Relaxed crystal structures

LuB3 (Pbam), relaxed in r2SCAN:
{"group": "Pbam", "cell": {"a": 8.767, "b": 11.286, "c": 3.639}, "sites": [["Lu", "4g", 0.8288, 0.082, 0], ["Lu", "4g", 0.4415, 0.1366, 0], ["B", "4h", 0.0533, 0.0646, 0.5], ["B", "4h", 0.2496, 0.0814, 0.5], ["B", "4h", 0.2971, 0.242, 0.5], ["B", "4h", 0.1359, 0.3208, 0.5], ["B", "4h", 0.4844, 0.2909, 0.5], ["B", "4h", 0.1052, 0.4728, 0.5]]}

YB3 (Pmc21), relaxed in r2SCAN:
{"group": "Pmc2_1", "cell": {"a": 3.957, "b": 12.84, "c": 6.948}, "sites": [["Y", "2a", 0, 0.0348, 0.682], ["Y", "2a", 0, 0.25, 0.3122], ["Y", "2a", 0, 0.2925, 0.8067], ["Y", "2a", 0, 0.506, 0.0689], ["B", "4c", 0.2036, 0.1346, -0.0003], ["B", "2b", 0.5, 0.1174, 0.1783], ["B", "2b", 0.5, 0.0371, 0.9626], ["B", "2b", 0.5, 0.1581, 0.8203], ["B", "2b", 0.5, 0.2327, 0.038], ["B", "2b", 0.5, 0.0953, 0.4161], ["B", "2b", 0.5, 0.1988, 0.5836], ["B", "2b", 0.5, 0.3647, 0.0675], ["B", "2b", 0.5, 0.3409, 0.5375], ["B", "2b", 0.5, 0.4195, 0.3155], ["B", "2b", 0.5, 0.4408, 0.8397]]}

LuB3 (Pmc21), relaxed in r2SCAN:
{"group": "Pmc2_1", "cell": {"a": 3.869, "b": 12.648, "c": 6.79}, "sites": [["Lu", "2a", 0, 0.0351, 0.682], ["Lu", "2a", 0, 0.2528, 0.3137], ["Lu", "2a", 0, 0.2915, 0.8064], ["Lu", "2a", 0, 0.5041, 0.0596], ["B", "4c", 0.2028, 0.1342, 0.0006], ["B", "2b", 0.5, 0.1173, 0.1816], ["B", "2b", 0.5, 0.0353, 0.9641], ["B", "2b", 0.5, 0.1581, 0.8186], ["B", "2b", 0.5, 0.2329, 0.0398], ["B", "2b", 0.5, 0.0975, 0.4204], ["B", "2b", 0.5, 0.2026, 0.5837], ["B", "2b", 0.5, 0.3647, 0.063], ["B", "2b", 0.5, 0.3477, 0.5475], ["B", "2b", 0.5, 0.4226, 0.3089], ["B", "2b", 0.5, 0.4359, 0.8194]]}

YB3 (Amm2), relaxed in r2SCAN:
{"group": "Amm2", "cell": {"a": 3.967, "b": 25.736, "c": 6.898}, "sites": [["Y", "4d", 0, 0.2326, 0.682], ["Y", "4d", 0, 0.1235, 0.3114], ["Y", "4d", 0, 0.1052, 0.8026], ["Y", "2a", 0, 0, 0.0621], ["Y", "2a", 0, 0, 0.5513], ["B", "8f", 0.2033, 0.1831, 0.0009], ["B", "4e", 0.5, 0.1914, 0.1797], ["B", "4e", 0.5, 0.2318, 0.9633], ["B", "4e", 0.5, 0.1715, 0.8202], ["B", "4e", 0.5, 0.1342, 0.0389], ["B", "4e", 0.5, 0.2019, 0.4177], ["B", "4e", 0.5, 0.1501, 0.5839], ["B", "4e", 0.5, 0.0687, 0.0606], ["B", "4e", 0.5, 0.0758, 0.55], ["B", "4e", 0.5, 0.037, 0.3083], ["B", "4e", 0.5, 0.0344, 0.8061]]}

LuB3 (Amm2), relaxed in r2SCAN:
{"group": "Amm2", "cell": {"a": 3.87, "b": 25.327, "c": 6.774}, "sites": [["Lu", "4d", 0, 0.2325, 0.682], ["Lu", "4d", 0, 0.1227, 0.3132], ["Lu", "4d", 0, 0.1051, 0.8043], ["Lu", "2a", 0, 0, 0.0614], ["Lu", "2a", 0, 0, 0.5525], ["B", "8f", 0.2026, 0.1829, 0.0013], ["B", "4e", 0.5, 0.1913, 0.1821], ["B", "4e", 0.5, 0.2323, 0.9641], ["B", "4e", 0.5, 0.1712, 0.8186], ["B", "4e", 0.5, 0.1336, 0.0408], ["B", "4e", 0.5, 0.2013, 0.4208], ["B", "4e", 0.5, 0.1487, 0.5834], ["B", "4e", 0.5, 0.0678, 0.0603], ["B", "4e", 0.5, 0.0752, 0.5521], ["B", "4e", 0.5, 0.0365, 0.3097], ["B", "4e", 0.5, 0.0347, 0.8042]]}

LuB3 (Pmma), relaxed in r2SCAN:
{"group": "Pmma", "cell": {"a": 10.014, "b": 3.844, "c": 8.321}, "sites": [["Lu", "2a", 0, 0, 0], ["Lu", "2e", 0.25, 0, 0.2839], ["Lu", "4i", 0.0913, 0, 0.648], ["B", "4j", 0.1657, 0.5, 0.0571], ["B", "4j", 0.1124, 0.5, 0.8535], ["B", "2f", 0.25, 0.5, 0.7292], ["B", "4j", 0.0526, 0.5, 0.2158], ["B", "4j", 0.083, 0.5, 0.4277], ["B", "2f", 0.25, 0.5, 0.5197], ["B", "4k", 0.25, 0.2133, 0.9091]]}

ScB3 (Pmma), relaxed in r2SCAN:
{"group": "Pmma", "cell": {"a": 9.842, "b": 3.719, "c": 8.176}, "sites": [["Sc", "2a", 0, 0, 0], ["Sc", "2e", 0.25, 0, 0.2874], ["Sc", "4i", 0.0917, 0, 0.648], ["B", "4j", 0.1647, 0.5, 0.0586], ["B", "4j", 0.1106, 0.5, 0.853], ["B", "2f", 0.25, 0.5, 0.7282], ["B", "4j", 0.0529, 0.5, 0.2181], ["B", "4j", 0.0814, 0.5, 0.4297], ["B", "2f", 0.25, 0.5, 0.5186], ["B", "4k", 0.25, 0.2151, 0.9091]]}

LuB3 (Cmmm), relaxed in r2SCAN:
{"group": "Cmmm", "cell": {"a": 15.461, "b": 5.4, "c": 3.797}, "sites": [["Lu", "4g", 0.1993, 0, 0], ["Lu", "4g", 0.4024, 0, 0], ["B", "4j", 0, 0.331, 0.5], ["B", "8q", 0.0957, 0.1625, 0.5], ["B", "8q", 0.1985, 0.3323, 0.5], ["B", "4k", 0, 0, 0.2213]]}

HoB3 (Pmc21), relaxed in r2SCAN:
{"group": "Pmc2_1", "cell": {"a": 3.933, "b": 12.776, "c": 6.897}, "sites": [["Ho", "2a", 0, 0.0349, 0.682], ["Ho", "2a", 0, 0.2506, 0.3122], ["Ho", "2a", 0, 0.2924, 0.8061], ["Ho", "2a", 0, 0.5056, 0.0655], ["B", "4c", 0.2034, 0.1345, -0.0003], ["B", "2b", 0.5, 0.1174, 0.179], ["B", "2b", 0.5, 0.0367, 0.9627], ["B", "2b", 0.5, 0.1581, 0.8196], ["B", "2b", 0.5, 0.2328, 0.0383], ["B", "2b", 0.5, 0.0959, 0.4171], ["B", "2b", 0.5, 0.1998, 0.5835], ["B", "2b", 0.5, 0.3646, 0.0658], ["B", "2b", 0.5, 0.343, 0.5403], ["B", "2b", 0.5, 0.4204, 0.3128], ["B", "2b", 0.5, 0.4393, 0.8327]]}
